Relaxed crystal structures

Cu8H (Fm-3m), no spin, relaxed in r2SCAN:
{"group": "Fm-3m", "cell": {"a": 7.226}, "sites": [["H", "4a", 0, 0, 0], ["Cu", "24e", 0.254, 0, 0], ["Cu", "8c", 0.25, 0.25, 0.25]]}

Cu30Si2H (P4/mmm), no spin, relaxed in r2SCAN:
{"group": "P4/mmm", "cell": {"a": 7.155, "c": 7.232}, "sites": [["H", "1c", 0.5, 0.5, 0], ["Si", "2g", 0, 0, 0.2499], ["Cu", "2h", 0.5, 0.5, 0.2551], ["Cu", "4i", 0, 0.5, 0.2514], ["Cu", "4l", 0.2482, 0, 0], ["Cu", "4m", 0.2484, 0, 0.5], ["Cu", "4n", 0.2446, 0.5, 0], ["Cu", "4o", 0.2497, 0.5, 0.5], ["Cu", "8r", 0.2472, 0.2472, 0.2511]]}
